Relaxed point defects in SnTi3O8 (Cmmm)

Each is one defect in a periodic cell, named by the atoms that it adds and removes. Nearby atoms may have rearranged, and its site needn't be the most stable one. Unless it was free, the lattice is the bulk crystal's, which may come from another functional.

O in place of one Sn atom (O65Sn7Ti24, charge -3, atomic moments summing to 0.9 μB), loosely relaxed in r2SCAN:
96
Lattice="6.5607 -6.5596 -6.0392 6.5607 6.5596 -6.0392 6.5607 -6.5596 6.0392" pbc="T T T"
O 13.115 -1.398 -10.398
Ti 9.889 -3.283 -9.049
O 11.82 -3.313 -9.021
O 11.12 -0.016 -9.044
O 9.805 -4.617 -7.612
O 16.412 -4.618 -7.602
Ti 13.116 -3.228 -7.55
O 9.842 -1.989 -7.608
O 13.126 -1.337 -7.585
Ti 9.882 -0.005 -7.558
O 9.839 1.952 -7.607
O 11.071 -0.013 -6.052
Sn 9.83 -3.307 -6.038
O 11.874 -3.303 -6.028
O 14.357 -3.294 -6.018
Sn 16.4 -3.302 -6.034
O 7.794 -3.213 -6.017
Sn 6.561 0.037 -5.996
O 8.6 -0.013 -6.038
O 7.799 3.249 -6.033
Sn 9.843 3.253 -6.024
Ti 9.75 -6.597 -4.577
Ti 16.513 -6.577 -4.559
O 13.118 -5.253 -4.478
O 9.816 -4.614 -4.464
O 16.432 -4.613 -4.463
Ti 6.555 -3.325 -4.532
Ti 13.108 -3.247 -4.48
O 9.839 -2.002 -4.465
O 13.103 -1.324 -4.453
Ti 6.556 3.365 -4.527
O 13.105 -7.88 -4.446
O 6.55 -5.164 -4.385
O 6.555 -1.305 -4.446
Ti 9.773 -0.039 -4.439
O 6.551 1.325 -4.429
O 9.853 1.953 -4.446
Ti 6.589 -6.534 -3.206
Ti 13.218 -6.499 -3.068
O 11.083 -0.086 -3.051
O 11.854 -9.834 -2.974
O 14.397 -9.79 -3.009
O 8.565 -6.577 -3.02
O 11.129 -6.569 -2.987
O 15.112 -6.57 -3.004
Ti 3.288 -3.285 -3.019
O 5.261 -3.266 -2.982
O 7.855 -3.266 -2.992
Ti 9.795 -3.317 -3.02
O 11.83 -3.327 -3.027
O 14.409 -3.326 -3.04
O 4.56 -0.014 -3.014
Ti 6.47 0.013 -3.009
O 8.553 -0.017 -3.029
O 7.857 3.243 -2.99
Ti 9.771 3.242 -3.004
Ti 13.083 -0.113 -2.877
O 13.135 -1.403 -1.67
O 9.831 -8.551 -1.568
O 13.128 -7.836 -1.551
Ti 9.92 -6.586 -1.594
O 13.129 -5.259 -1.573
O 6.567 -5.246 -1.57
O 9.827 -4.606 -1.57
O 3.267 -2.004 -1.566
O 9.839 -2.003 -1.567
O 6.559 -1.337 -1.578
O 6.562 1.306 -1.563
Ti 13.112 -9.661 -1.542
Ti 6.542 -3.323 -1.545
Ti 13.107 -3.265 -1.525
Ti 9.86 -0.055 -1.466
Ti 3.207 -0.035 -1.482
O 11.879 -9.755 0.014
O 8.609 -6.578 0.028
O 11.083 -6.572 -0.013
Sn 6.562 -6.547 0.002
O 5.319 -3.29 0.014
O 7.793 -3.286 0.026
Sn 9.826 -3.307 0.01
O 11.873 -3.311 -0.003
O 2.099 -0.065 0.002
O 11.002 -0.072 0
O 4.529 -0.022 -0.003
Sn 6.55 -0.033 -0.009
O 8.576 -0.027 0.007
Ti 9.796 -6.575 1.53
Ti 6.564 -3.336 1.548
O 9.852 -8.56 1.581
O 6.553 -5.253 1.608
O 9.831 -4.608 1.59
O 3.283 -2 1.595
O 9.852 -1.999 1.59
O 8.587 -6.659 2.976
O 7.213 -5.2 4.438
O 5.889 -5.292 4.583

O in place of one Sn atom (O65Sn7Ti24, charge -5, atomic moments summing to 0.9 μB), loosely relaxed in r2SCAN:
96
Lattice="6.5607 -6.5596 -6.0392 6.5607 6.5596 -6.0392 6.5607 -6.5596 6.0392" pbc="T T T"
O 13.114 -1.591 -10.269
O 11.108 0.001 -9.073
Ti 9.807 0.002 -7.652
O 9.793 -4.615 -7.632
O 16.445 -4.614 -7.635
Ti 13.114 -3.224 -7.591
O 9.852 -1.99 -7.633
O 13.111 -1.356 -7.611
O 9.851 1.963 -7.645
O 7.811 -3.261 -6.088
Sn 9.852 -3.313 -6.064
O 11.88 -3.336 -6.053
O 14.359 -3.328 -6.056
Sn 16.385 -3.314 -6.064
O 8.603 -0.003 -6.064
O 11.061 -0.019 -6.052
O 7.811 3.207 -6.066
Sn 9.85 3.259 -6.06
Sn 13.116 -0.056 -6.024
O 6.524 -6.148 -5.029
Ti 6.554 -3.15 -4.7
Ti 9.759 -6.558 -4.583
Ti 16.473 -6.563 -4.594
Ti 6.562 3.272 -4.553
O 13.118 -7.904 -4.466
O 13.125 -5.276 -4.475
O 9.787 -4.597 -4.467
O 16.434 -4.601 -4.472
Ti 13.128 -3.275 -4.488
O 9.888 -1.981 -4.519
O 13.123 -1.358 -4.478
O 6.56 -1.281 -4.503
Ti 9.854 0.001 -4.522
O 6.568 1.267 -4.453
O 9.852 1.956 -4.486
O 6.682 -4.634 -3.721
Ti 6.55 -6.497 -3.25
O 11.844 -3.326 -3.06
O 14.405 -3.322 -3.057
O 4.561 -0.023 -3.069
O 8.567 -0.034 -3.064
O 11.124 -0.01 -3.062
O 8.57 -6.589 -3.029
O 11.117 -6.576 -3.022
Ti 13.066 -6.583 -3.033
O 15.118 -6.586 -3.016
Ti 9.837 -3.225 -3.038
O 5.151 -3.032 -2.96
Ti 6.608 0.008 -2.97
O 5.238 3.156 -2.969
O 7.885 3.169 -2.966
Ti 3.322 3.277 -3.035
Ti 9.796 3.281 -3.034
O 8.002 -2.95 -2.908
Ti 6.578 -3.414 -1.764
Ti 13.125 -9.901 -1.698
O 13.121 -1.403 -1.673
O 9.845 -8.55 -1.591
O 13.109 -7.874 -1.585
Ti 9.805 -6.554 -1.569
O 13.122 -5.257 -1.622
O 9.822 -4.6 -1.61
O 3.18 -1.972 -1.566
O 9.988 -1.97 -1.557
O 6.538 -1.322 -1.585
O 6.566 1.281 -1.577
O 6.549 -5.278 -1.477
Ti 13.123 -3.215 -1.544
Ti 3.199 -0.016 -1.491
Ti 9.926 -0.017 -1.506
O 7.807 -3.27 -0.053
O 11.866 -9.853 -0.039
O 8.615 -6.583 -0.031
O 11.076 -6.557 -0.018
Sn 13.12 -6.522 -0.034
O 11.877 -3.368 -0.024
O 5.319 -3.278 -0.049
Sn 9.838 -3.303 -0.022
O 2.133 -0.036 -0.027
O 4.539 -0.004 -0.005
Sn 6.558 -0.043 -0.003
O 8.576 -0.022 -0.015
O 10.978 -0.026 -0.032
Ti 6.557 -3.35 1.396
O 9.802 -8.542 1.523
Ti 9.889 -6.564 1.56
O 6.569 -5.255 1.554
O 9.82 -4.604 1.552
O 3.249 -1.993 1.561
O 9.882 -1.994 1.562
Ti 9.856 -9.8 3.002
O 8.566 -6.577 2.987
O 5.267 -3.267 2.959
O 7.859 -3.259 2.964
Ti 6.572 -6.562 3.2
O 6.566 -5.179 4.341

Ti in place of one O atom (O63Sn8Ti25, charge +2), loosely relaxed in r2SCAN:
96
Lattice="6.5607 -6.5596 -6.0392 6.5607 6.5596 -6.0392 6.5607 -6.5596 6.0392" pbc="T T T"
O 13.194 -1.412 -10.499
Ti 11.514 1.564 -10.476
O 11.298 0.156 -9.198
Ti 9.892 -3.282 -9.055
O 14.404 -3.298 -9.027
Ti 13.256 -0.337 -8.988
O 9.84 1.984 -7.663
O 9.833 -4.576 -7.635
O 16.372 -4.569 -7.615
Ti 13.139 -3.403 -7.584
O 9.918 -1.931 -7.648
O 13.094 -1.381 -7.53
Ti 9.805 0.034 -7.498
O 7.822 -3.283 -6.085
Sn 9.865 -3.261 -6.062
O 14.333 -3.256 -6.053
O 8.608 0.003 -6.071
O 7.797 3.258 -6.066
Sn 9.84 3.277 -6.052
O 17.561 -6.382 -5.967
O 11.891 -3.329 -6.035
O 11.081 0.036 -6.04
Sn 6.723 -6.409 -5.946
Ti 16.14 -6.654 -4.553
Ti 9.905 -6.556 -4.522
O 13.17 -5.271 -4.479
O 9.856 -4.581 -4.478
O 16.187 -4.536 -4.505
Ti 13.086 -3.266 -4.531
Ti 6.77 -3.094 -4.527
O 9.83 -1.957 -4.483
O 6.501 -1.261 -4.514
O 13.108 -1.318 -4.461
Ti 9.873 -0.008 -4.452
O 6.596 1.301 -4.474
O 9.822 1.968 -4.476
Ti 6.573 3.219 -4.523
O 13.128 -7.898 -4.446
O 8.551 -6.546 -3.07
O 5.284 -3.483 -3.143
O 4.566 0.049 -3.05
Ti 9.847 3.256 -3.055
O 14.397 -9.805 -3.012
O 15.116 -6.583 -2.959
O 11.129 -6.533 -3.027
Ti 13.085 -6.531 -3.037
O 7.878 -3.31 -3.039
Ti 9.888 -3.277 -3.031
O 11.844 -3.263 -3.026
O 14.372 -3.194 -2.992
Ti 16.252 -3.177 -3.007
Ti 6.606 -0.026 -3.003
O 8.564 -0.006 -3.031
O 11.132 0.011 -3.034
O 5.289 3.244 -3.022
O 6.493 -1.378 -1.658
Ti 13.133 -9.822 -1.628
O 9.871 -8.478 -1.639
O 6.608 -5.303 -1.607
O 13.12 -5.211 -1.62
O 9.837 -4.584 -1.601
Ti 6.521 -3.406 -1.553
O 3.318 -1.947 -1.575
O 9.897 -1.949 -1.582
Ti 3.321 0.021 -1.576
O 6.564 1.262 -1.566
O 13.056 -7.878 -1.55
Ti 9.853 -6.524 -1.516
Ti 13.083 -3.222 -1.5
O 13.091 -1.248 -1.462
Ti 9.904 0.029 -1.51
Sn 9.787 -9.715 -0.064
O 8.533 -0.108 -0.081
O 8.606 -6.577 -0.018
Sn 6.56 -6.532 0.039
O 11.066 -6.504 -0.021
Sn 13.111 -6.496 -0.044
O 5.323 -3.322 -0.019
O 7.779 -3.286 -0.039
Sn 9.821 -3.278 -0.023
O 11.874 -3.314 0.01
Sn 6.524 -0.099 -0.016
O 2.15 -0.019 -0.021
O 4.537 0.005 -0.012
O 11.833 -10.069 0.12
Ti 9.848 -6.518 1.535
Ti 6.57 -3.315 1.503
O 9.886 -8.498 1.561
O 6.591 -5.24 1.606
O 9.813 -4.573 1.566
O 3.292 -1.971 1.569
O 9.838 -1.975 1.564
O 8.575 -6.592 3.014
O 5.279 -3.297 3.004
Ti 6.591 -6.587 3.087
O 6.6 -5.223 4.396

Ti in place of one O atom (O63Sn8Ti25, charge +4), loosely relaxed in r2SCAN:
96
Lattice="6.5607 -6.5596 -6.0392 6.5607 6.5596 -6.0392 6.5607 -6.5596 6.0392" pbc="T T T"
O 13.028 -1.39 -10.626
O 11.809 -3.257 -9.057
O 14.359 -3.257 -9.075
Ti 12.885 -0.478 -9.069
O 11.109 -0.031 -9.108
O 16.362 -4.613 -7.656
O 9.816 1.938 -7.67
O 9.795 -4.619 -7.645
O 9.83 -1.995 -7.604
Ti 9.788 0.006 -7.588
Ti 12.973 -3.373 -7.529
O 13.054 -1.386 -7.5
O 11.099 -6.531 -6.059
Sn 9.755 -3.369 -6.052
O 14.323 -3.306 -6.08
O 8.636 0.007 -6.059
O 11.118 0.074 -6.08
Sn 9.78 3.229 -6.091
O 17.626 -6.508 -6.047
O 11.825 -3.391 -6.02
Sn 16.358 -3.35 -6.039
O 7.725 -3.304 -6.022
O 7.756 3.243 -6.035
Sn 6.604 -6.092 -5.779
Ti 9.941 -6.717 -4.604
Ti 16.313 -6.564 -4.562
Ti 6.432 -3.021 -4.599
O 9.875 -1.946 -4.581
Ti 9.937 0.058 -4.563
O 13.087 -7.885 -4.48
O 13.144 -5.245 -4.463
O 16.335 -4.633 -4.461
Ti 13.218 -3.232 -4.534
O 13.12 -1.324 -4.483
O 6.507 -1.224 -4.537
O 6.566 1.319 -4.474
O 9.807 1.955 -4.481
Ti 6.429 3.246 -4.539
O 9.616 -4.605 -4.322
O 8.456 -6.748 -3.132
Ti 13.122 -6.528 -3.058
O 5.264 -3.328 -3.094
O 7.777 -3.177 -3.109
Ti 10.119 -2.943 -3.08
O 8.557 -0.04 -3.062
Ti 9.656 3.231 -3.053
O 14.37 -9.81 -3.033
Ti 16.304 -9.785 -3.021
O 11.083 -6.57 -3.03
O 15.11 -6.61 -3.024
O 11.87 -3.267 -3.045
O 14.403 -3.238 -3.029
O 11.119 -0.056 -3.049
O 4.535 0.008 -3.041
Ti 6.7 0.071 -3.036
Ti 13.148 -0.052 -2.906
Ti 8.269 -4.942 -2.84
O 6.719 -5.288 -1.779
O 9.671 -4.61 -1.687
Ti 13.042 -9.785 -1.621
O 9.864 -8.595 -1.579
O 13.07 -7.856 -1.568
O 13.127 -5.209 -1.65
O 3.308 -1.993 -1.592
O 6.492 -1.296 -1.606
Ti 3.251 0.003 -1.562
O 6.567 1.288 -1.585
Ti 13.164 -3.184 -1.488
Ti 6.364 -3.137 -1.504
O 9.861 -1.97 -1.545
O 13.103 -1.294 -1.539
Ti 9.941 0.042 -1.516
Ti 10.031 -6.764 -1.435
O 8.652 -6.584 -0.079
Sn 13.175 -6.461 -0.07
O 7.723 -3.287 -0.096
O 8.602 -0.033 -0.05
O 11.835 -9.911 -0.02
Sn 6.622 -6.525 0.018
O 11.125 -6.527 0.004
O 11.821 -3.374 -0.046
O 5.262 -3.34 -0.026
Sn 9.758 -3.31 0
O 2.08 -0.025 -0.001
Sn 6.575 -0.012 0.012
O 9.847 -8.55 1.531
Ti 6.521 -3.327 1.54
O 3.296 -2.023 1.531
Ti 9.856 -6.534 1.598
O 6.582 -5.239 1.57
O 9.789 -4.603 1.563
O 9.815 -1.985 1.555
Ti 9.803 -9.8 2.986
O 8.552 -6.606 3.005
O 5.262 -3.294 2.987
O 6.558 -5.225 4.432

Ti in place of one O atom (O63Sn8Ti25, charge +6), relaxed in r2SCAN:
96
Lattice="6.5607 -6.5596 -6.0392 6.5607 6.5596 -6.0392 6.5607 -6.5596 6.0392" pbc="T T T"
O 13.407 -1.231 -10.368
O 11.903 -3.226 -9.063
O 11.112 0.036 -9.064
O 13.409 -1.23 -7.759
O 9.923 -4.567 -7.617
O 9.844 -1.92 -7.647
O 9.877 1.981 -7.6
O 16.498 -4.606 -7.547
Ti 13.033 -3.43 -7.495
Ti 9.848 -0.012 -7.478
O 8.621 -6.473 -6.102
O 14.347 -3.294 -6.068
Sn 9.848 -3.224 -6.072
O 11.891 -3.184 -6.053
O 11.117 -0.068 -6.052
Sn 13.152 -6.58 -6.005
O 7.814 -3.242 -6.037
O 8.63 0.014 -6.032
Sn 13.14 -0.024 -6.021
O 7.783 3.264 -6.02
Ti 9.813 -6.42 -4.775
Ti 16.405 -6.574 -4.609
Ti 6.469 3.128 -4.591
O 6.571 -5.212 -4.549
O 9.955 -4.568 -4.502
O 16.437 -4.578 -4.49
Ti 6.504 -3.205 -4.528
Ti 13.117 -3.236 -4.464
O 9.84 -1.961 -4.454
O 6.608 -1.29 -4.461
O 13.182 -1.296 -4.453
Ti 9.913 -0.067 -4.493
O 6.539 1.283 -4.489
O 9.935 1.953 -4.54
O 13.089 -7.844 -4.4
O 13.02 -5.259 -4.439
Ti 8.224 -8.182 -3.025
Ti 13.423 -6.495 -3.023
O 15.201 -6.488 -3.023
O 8.915 -6.401 -3.024
Ti 6.279 -6.199 -3.025
Ti 16.372 -3.371 -3.026
O 5.308 -3.311 -3.023
O 7.868 -3.313 -3.028
Ti 9.738 -3.284 -3.023
O 14.415 -3.323 -3.023
O 11.872 -3.226 -3.025
O 4.618 -0.007 -3.024
Ti 6.7 -0.035 -3.022
O 8.602 0.046 -3.023
O 11.143 0.028 -3.023
Ti 10.142 2.951 -3.025
O 7.929 3.132 -3.024
Ti 3.332 3.24 -3.022
O 9.718 -8.459 -1.682
O 13.091 -7.845 -1.646
O 13.015 -5.26 -1.609
Ti 13.116 -3.234 -1.584
O 9.839 -1.961 -1.593
O 3.277 -1.944 -1.594
O 6.609 -1.293 -1.586
O 13.179 -1.297 -1.593
Ti 9.913 -0.067 -1.553
Ti 3.364 -0.034 -1.626
O 6.539 1.283 -1.557
Ti 13.223 -9.805 -1.508
O 6.573 -5.212 -1.499
O 9.952 -4.567 -1.545
Ti 6.489 -3.208 -1.499
Ti 9.81 -6.418 -1.273
Sn 9.823 -9.774 -0.006
O 11.892 -9.75 -0.016
O 11.112 -6.612 0.02
Sn 13.152 -6.579 -0.043
Sn 3.259 -3.217 -0.004
O 5.327 -3.191 0.009
O 7.81 -3.242 -0.006
Sn 9.845 -3.224 0.025
O 11.889 -3.183 0.006
O 4.553 -0.053 -0.028
O 11.116 -0.068 0.005
O 8.63 0.014 -0.016
Sn 13.14 -0.024 -0.026
O 8.621 -6.471 0.055
Ti 6.676 -3.245 1.521
O 9.837 -8.503 1.585
Ti 9.927 -6.591 1.618
O 6.57 -5.227 1.566
O 9.922 -4.567 1.569
O 9.842 -1.92 1.6
O 3.158 -1.901 1.673
Ti 6.637 -6.467 3.015
O 8.613 -6.505 3.016
O 5.35 -3.28 3.018
O 7.884 -3.279 3.016
O 6.571 -5.226 4.467

Ti in place of one O atom (O63Sn8Ti25, charge +3, atomic moments summing to 0.9 μB), loosely relaxed in r2SCAN:
96
Lattice="6.5607 -6.5596 -6.0392 6.5607 6.5596 -6.0392 6.5607 -6.5596 6.0392" pbc="T T T"
O 13.176 -1.412 -10.5
O 11.271 0.155 -9.221
O 14.408 -3.293 -9.024
Ti 13.251 -0.345 -8.99
O 9.915 -1.93 -7.655
O 9.843 1.987 -7.672
O 9.836 -4.577 -7.629
O 16.385 -4.572 -7.616
Ti 13.158 -3.393 -7.579
O 13.085 -1.383 -7.528
Ti 9.809 0.044 -7.5
O 7.825 -3.277 -6.086
Sn 9.868 -3.251 -6.061
O 8.61 0.016 -6.077
O 7.798 3.262 -6.068
Sn 9.847 3.268 -6.051
Sn 6.699 -6.415 -5.95
O 11.891 -3.326 -6.038
O 14.339 -3.266 -6.05
O 11.08 0.034 -6.04
O 17.536 -6.381 -5.935
Ti 16.093 -6.722 -4.552
O 13.141 -7.899 -4.45
Ti 9.887 -6.554 -4.531
O 13.157 -5.271 -4.48
O 9.847 -4.579 -4.482
O 16.23 -4.557 -4.498
Ti 13.071 -3.27 -4.542
Ti 6.799 -3.033 -4.532
O 9.816 -1.952 -4.483
O 13.104 -1.322 -4.461
O 6.525 -1.237 -4.522
Ti 9.872 0.001 -4.459
O 6.599 1.302 -4.47
O 9.824 1.968 -4.469
Ti 6.594 3.218 -4.517
Ti 4.98 -4.965 -4.404
O 5.315 -3.491 -3.167
O 8.541 -6.556 -3.074
O 4.569 0.043 -3.052
O 14.399 -9.808 -3.012
O 15.117 -6.588 -2.972
O 11.117 -6.54 -3.036
Ti 13.048 -6.532 -3.038
O 7.873 -3.295 -3.037
Ti 9.899 -3.273 -3.034
O 11.839 -3.258 -3.028
O 14.366 -3.195 -2.997
Ti 16.199 -3.145 -2.991
Ti 6.615 -0.007 -2.985
O 8.569 -0.001 -3.017
O 11.127 0.009 -3.03
O 5.289 3.242 -3.022
Ti 3.357 3.262 -3.003
O 6.497 -1.377 -1.66
Ti 13.146 -9.821 -1.634
O 9.877 -8.484 -1.628
O 6.6 -5.308 -1.616
O 13.116 -5.203 -1.634
O 9.834 -4.591 -1.615
O 3.343 -1.955 -1.577
O 9.899 -1.949 -1.574
Ti 3.315 0.03 -1.57
O 6.563 1.265 -1.561
O 13.055 -7.873 -1.55
Ti 9.841 -6.532 -1.51
Ti 6.547 -3.413 -1.539
Ti 13.061 -3.215 -1.483
O 13.078 -1.251 -1.465
Ti 9.918 0.03 -1.521
Sn 9.799 -9.734 -0.058
Sn 13.113 -6.475 -0.056
O 8.528 -0.104 -0.072
O 8.605 -6.578 -0.019
Sn 6.56 -6.535 0.039
O 11.066 -6.504 -0.019
O 5.33 -3.325 -0.022
O 7.785 -3.296 -0.044
Sn 9.825 -3.3 -0.033
O 11.874 -3.325 0.015
Sn 6.511 -0.099 -0.016
O 2.134 -0.027 -0.033
O 4.526 0.005 -0.014
O 11.857 -10.073 0.145
Ti 9.861 -6.518 1.536
Ti 6.571 -3.316 1.505
O 9.874 -8.509 1.564
O 6.591 -5.242 1.607
O 9.806 -4.577 1.569
O 3.291 -1.972 1.565
O 9.837 -1.99 1.553
O 8.577 -6.599 3.02
Ti 3.306 -3.291 2.989
O 5.283 -3.292 3
Ti 6.603 -6.584 3.081
O 6.591 -5.223 4.394

Ti in place of one O atom (O63Sn8Ti25, charge +5, atomic moments summing to 0.7 μB), relaxed in r2SCAN:
96
Lattice="6.5607 -6.5596 -6.0392 6.5607 6.5596 -6.0392 6.5607 -6.5596 6.0392" pbc="T T T"
O 13.03 -1.365 -10.617
O 14.351 -3.251 -9.077
O 11.807 -3.243 -9.062
O 11.116 -0.008 -9.107
Ti 12.891 -0.46 -9.037
O 16.361 -4.607 -7.656
O 9.81 1.95 -7.667
O 9.806 -4.61 -7.645
O 9.821 -1.989 -7.589
Ti 9.794 0.026 -7.587
Ti 12.962 -3.377 -7.523
O 13.049 -1.389 -7.498
O 11.092 -6.52 -6.051
O 14.317 -3.313 -6.082
O 8.643 0.019 -6.058
O 11.125 0.086 -6.083
Sn 9.781 3.24 -6.085
O 8.632 -6.55 -6.039
Sn 13.131 -6.557 -6.023
Sn 6.581 -6.468 -6.049
O 17.624 -6.495 -6.044
O 7.713 -3.36 -5.99
Sn 9.745 -3.376 -6.04
O 11.822 -3.393 -6.012
Sn 16.353 -3.347 -6.037
O 7.755 3.258 -6.035
Ti 9.924 -6.698 -4.596
Ti 16.31 -6.541 -4.553
Ti 6.431 -3.008 -4.595
O 9.863 -1.934 -4.589
Ti 9.948 0.068 -4.571
O 13.092 -7.887 -4.486
O 16.323 -4.621 -4.454
Ti 13.221 -3.266 -4.536
O 13.128 -1.32 -4.505
O 6.523 -1.224 -4.527
O 6.568 1.317 -4.475
O 9.805 1.962 -4.476
Ti 6.425 3.219 -4.528
O 13.141 -5.25 -4.446
O 9.634 -4.587 -4.289
O 8.416 -6.703 -3.174
O 5.268 -3.342 -3.096
O 7.774 -3.189 -3.099
Ti 10.139 -2.905 -3.079
O 11.111 -0.075 -3.05
Ti 9.648 3.242 -3.055
O 14.365 -9.814 -3.03
Ti 16.293 -9.758 -3.007
O 11.081 -6.582 -3.03
Ti 13.128 -6.576 -3.049
O 15.107 -6.607 -3.02
O 11.882 -3.249 -3.044
O 14.4 -3.235 -3.022
O 4.54 0.013 -3.047
O 8.554 -0.032 -3.048
Ti 13.156 -0.046 -3.013
Ti 6.695 0.067 -3.025
Ti 8.323 -4.913 -2.774
O 6.713 -5.291 -1.785
O 9.726 -4.602 -1.654
Ti 13.027 -9.835 -1.6
O 9.855 -8.592 -1.576
O 13.077 -7.868 -1.563
O 13.118 -5.216 -1.642
O 3.317 -1.981 -1.588
O 6.487 -1.292 -1.597
Ti 3.298 0.02 -1.58
O 6.556 1.29 -1.586
Ti 13.173 -3.253 -1.493
Ti 6.351 -3.134 -1.496
O 9.851 -1.959 -1.533
O 13.107 -1.293 -1.546
Ti 9.905 0.054 -1.535
Ti 10.07 -6.772 -1.419
O 8.66 -6.568 -0.093
Sn 13.19 -6.477 -0.066
O 7.719 -3.303 -0.096
O 11.832 -9.914 -0.009
Sn 6.627 -6.512 -0.002
O 11.142 -6.545 0.024
O 11.827 -3.355 -0.038
O 5.262 -3.339 -0.013
Sn 9.76 -3.29 0.017
O 8.599 -0.018 -0.046
O 9.84 -8.542 1.531
O 3.283 -2.007 1.537
Ti 9.839 -6.514 1.588
O 6.58 -5.248 1.572
O 9.792 -4.596 1.569
Ti 6.525 -3.304 1.553
O 9.807 -1.967 1.566
Ti 9.807 -9.78 2.986
O 8.555 -6.601 3.008
O 5.264 -3.29 2.99
O 6.542 -5.239 4.39

Sn in place of one O atom (O63Sn9Ti24, charge +2), loosely relaxed in r2SCAN:
96
Lattice="6.5607 -6.5596 -6.0392 6.5607 6.5596 -6.0392 6.5607 -6.5596 6.0392" pbc="T T T"
O 13.215 -1.354 -10.441
Ti 16.365 -3.25 -9.058
O 11.124 -0.078 -9.058
Ti 13.092 -0.049 -9.074
O 11.828 -3.291 -9.039
O 14.408 -3.308 -9.025
O 9.8 -4.658 -7.619
O 16.428 -4.649 -7.643
O 9.832 -2.021 -7.599
O 13.142 -1.341 -7.574
Ti 9.871 -0.033 -7.564
O 9.854 1.915 -7.648
Ti 13.138 -3.26 -7.538
O 11.001 -6.556 -6.035
O 7.751 -3.375 -6.04
Sn 16.413 -3.356 -6.04
Sn 9.811 -3.35 -6.039
O 11.875 -3.32 -6.04
O 14.366 -3.348 -6.041
O 8.619 -0.018 -6.041
O 11.074 -0.026 -6.039
Sn 13.114 -0.009 -6.041
Sn 6.565 0.071 -6.04
Sn 9.891 3.14 -6.04
O 7.842 3.457 -6.045
O 13.085 -7.86 -4.461
Ti 16.338 -6.581 -4.505
O 13.084 -5.26 -4.454
O 9.8 -4.656 -4.459
Ti 13.14 -3.259 -4.54
O 9.83 -2.021 -4.479
O 6.557 -1.273 -4.506
O 13.14 -1.34 -4.508
Ti 9.875 -0.037 -4.514
O 6.629 1.339 -4.457
O 16.429 -4.65 -4.439
Ti 6.629 -3.128 -4.369
O 9.851 1.917 -4.432
Ti 6.469 3.232 -4.426
Ti 10.074 -6.543 -4.318
O 6.574 -5.118 -4.118
O 11.85 -9.765 -3.052
O 14.43 -9.754 -3.069
Ti 13.217 -6.563 -3.066
O 14.408 -3.307 -3.054
O 4.632 -0.029 -3.138
Ti 16.393 -9.81 -3.034
O 8.641 -6.623 -3.029
O 15.115 -6.615 -2.992
Ti 9.836 -3.257 -3.007
O 11.829 -3.293 -3.043
O 5.292 -3.206 -2.991
O 7.871 -3.194 -2.971
O 8.553 -0.055 -3.047
O 11.122 -0.075 -3.025
Ti 6.658 -0.002 -2.977
Ti 13.107 -0.046 -3.009
O 11.199 -6.585 -2.902
Ti 13.185 -9.687 -1.672
Ti 3.527 0.02 -1.695
O 13.188 -5.223 -1.584
O 9.827 -4.619 -1.591
Ti 13.034 -3.332 -1.616
O 3.306 -2.012 -1.551
O 9.867 -2.003 -1.573
O 13.205 -1.356 -1.643
O 6.52 -1.3 -1.581
O 6.515 1.299 -1.588
O 9.878 -8.574 -1.538
O 13.118 -7.833 -1.534
Ti 9.8 -6.579 -1.481
O 6.594 -5.249 -1.537
Ti 6.55 -3.337 -1.505
Ti 9.788 -0.026 -1.542
Sn 12.654 -12.122 0.001
O 11.912 -10.131 -0.001
O 8.604 -6.599 0.003
O 11.086 -6.533 -0.003
O 5.338 -3.301 0
Sn 9.849 -3.326 -0.001
O 11.911 -3.32 0
O 7.804 -3.241 -0.001
Sn 1.359 -0.957 -0.012
Sn 6.522 -0.01 -0.001
O 8.543 -0.027 -0.002
O 10.95 -0.041 -0.001
O 9.88 -8.576 1.536
Ti 9.799 -6.576 1.506
O 6.592 -5.248 1.535
Ti 6.548 -3.337 1.504
O 3.295 -2.007 1.547
O 9.828 -4.617 1.59
O 9.865 -2.002 1.572
Ti 9.813 -9.804 3.017
O 8.633 -6.626 3.028
O 6.572 -5.118 4.118
